Relaxed crystal structures

IrNb9S20 (P-1), relaxed in r2SCAN+rVV10:
{"group": "P-1", "cell": {"a": 6.789, "b": 9.057, "c": 10.656, "alpha": 76.78, "beta": 81.26, "gamma": 67.94}, "sites": [["Ir", "1a", 0, 0, 0], ["Nb", "1d", 0.5, 0, 0], ["Nb", "2i", 0.1024, 0.1802, 0.1782], ["Nb", "2i", 0.1919, 0.4101, 0.4133], ["Nb", "2i", 0.292, 0.6018, 0.6054], ["Nb", "2i", 0.428, 0.7893, 0.7776], ["S", "2i", 0.0455, 0.526, 0.7684], ["S", "2i", 0.0466, 0.6941, 0.4275], ["S", "2i", 0.1477, 0.8869, 0.6312], ["S", "2i", 0.162, 0.7233, 0.9699], ["S", "2i", 0.2492, 0.9013, 0.1665], ["S", "2i", 0.2495, 0.0735, 0.8339], ["S", "2i", 0.3359, 0.1147, 0.3706], ["S", "2i", 0.3467, 0.2861, 0.0337], ["S", "2i", 0.4421, 0.4926, 0.2321], ["S", "2i", 0.4531, 0.3142, 0.5724]]}

IrNb9Se20 (P-1), relaxed in r2SCAN+rVV10:
{"group": "P-1", "cell": {"a": 6.975, "b": 9.421, "c": 11.142, "alpha": 77.62, "beta": 81, "gamma": 68.25}, "sites": [["Ir", "1a", 0, 0, 0], ["Nb", "1d", 0.5, 0, 0], ["Nb", "2i", 0.0858, 0.2229, 0.2169], ["Nb", "2i", 0.191, 0.4111, 0.4101], ["Nb", "2i", 0.3081, 0.5879, 0.5893], ["Nb", "2i", 0.4167, 0.7775, 0.7842], ["Se", "2i", 0.0434, 0.7005, 0.4238], ["Se", "2i", 0.0605, 0.4954, 0.7701], ["Se", "2i", 0.1466, 0.7247, 0.9628], ["Se", "2i", 0.1527, 0.8838, 0.622], ["Se", "2i", 0.238, 0.9277, 0.1685], ["Se", "2i", 0.2495, 0.0727, 0.8316], ["Se", "2i", 0.3491, 0.1132, 0.3781], ["Se", "2i", 0.3469, 0.2885, 0.0345], ["Se", "2i", 0.4414, 0.5036, 0.2303], ["Se", "2i", 0.4564, 0.2986, 0.5758]]}

IrTa9S20 (P-1), relaxed in r2SCAN+rVV10:
{"group": "P-1", "cell": {"a": 6.77, "b": 9.059, "c": 10.663, "alpha": 77.1, "beta": 81.18, "gamma": 67.95}, "sites": [["Ir", "1a", 0, 0, 0], ["Ta", "1d", 0.5, 0, 0], ["Ta", "2i", 0.1046, 0.1819, 0.1813], ["Ta", "2i", 0.1905, 0.4099, 0.4117], ["Ta", "2i", 0.2948, 0.6006, 0.6026], ["Ta", "2i", 0.4242, 0.7884, 0.7804], ["S", "2i", 0.0456, 0.5268, 0.767], ["S", "2i", 0.0471, 0.6932, 0.4285], ["S", "2i", 0.1495, 0.8847, 0.6318], ["S", "2i", 0.1612, 0.7239, 0.9676], ["S", "2i", 0.2494, 0.9038, 0.1657], ["S", "2i", 0.2511, 0.0717, 0.8347], ["S", "2i", 0.3352, 0.1175, 0.369], ["S", "2i", 0.3479, 0.2848, 0.0341], ["S", "2i", 0.4428, 0.4918, 0.2337], ["S", "2i", 0.4527, 0.3148, 0.571]]}

RhNb9S20 (P-1), relaxed in r2SCAN+rVV10:
{"group": "P-1", "cell": {"a": 6.793, "b": 9.054, "c": 10.649, "alpha": 76.66, "beta": 81.15, "gamma": 67.8}, "sites": [["Rh", "1a", 0, 0, 0], ["Nb", "1d", 0.5, 0, 0], ["Nb", "2i", 0.1043, 0.1813, 0.1796], ["Nb", "2i", 0.1928, 0.4096, 0.4128], ["Nb", "2i", 0.2913, 0.6022, 0.6058], ["Nb", "2i", 0.4245, 0.7905, 0.7793], ["S", "2i", 0.0456, 0.5245, 0.7687], ["S", "2i", 0.0465, 0.694, 0.4277], ["S", "2i", 0.1475, 0.8875, 0.6305], ["S", "2i", 0.1605, 0.7235, 0.9693], ["S", "2i", 0.2491, 0.9023, 0.1663], ["S", "2i", 0.2492, 0.0743, 0.8343], ["S", "2i", 0.3375, 0.1144, 0.3704], ["S", "2i", 0.3467, 0.2869, 0.0329], ["S", "2i", 0.4432, 0.4922, 0.2317], ["S", "2i", 0.4533, 0.3142, 0.5724]]}

RhNb9Se20 (P-1), relaxed in r2SCAN+rVV10:
{"group": "P-1", "cell": {"a": 7.02, "b": 9.478, "c": 11.093, "alpha": 78.22, "beta": 81.31, "gamma": 68.14}, "sites": [["Rh", "1a", 0, 0, 0], ["Nb", "1d", 0.5, 0, 0], ["Nb", "2i", 0.1036, 0.1799, 0.1797], ["Nb", "2i", 0.1945, 0.4101, 0.4138], ["Nb", "2i", 0.2876, 0.607, 0.6103], ["Nb", "2i", 0.4267, 0.7917, 0.7822], ["Se", "2i", 0.0436, 0.5238, 0.7716], ["Se", "2i", 0.0463, 0.6955, 0.4266], ["Se", "2i", 0.1461, 0.8915, 0.6289], ["Se", "2i", 0.1621, 0.7217, 0.9718], ["Se", "2i", 0.2507, 0.8993, 0.1669], ["Se", "2i", 0.247, 0.0771, 0.8324], ["Se", "2i", 0.3377, 0.1124, 0.3721], ["Se", "2i", 0.3435, 0.2905, 0.0298], ["Se", "2i", 0.4423, 0.4939, 0.2303], ["Se", "2i", 0.4537, 0.3143, 0.5731]]}

NbSe2 (P-3m1), relaxed in r2SCAN+rVV10:
{"group": "P-3m1", "cell": {"a": 3.486, "c": 6.28}, "sites": [["Nb", "1a", 0, 0, 0], ["Se", "2d", "1/3", "2/3", 0.2626]]}
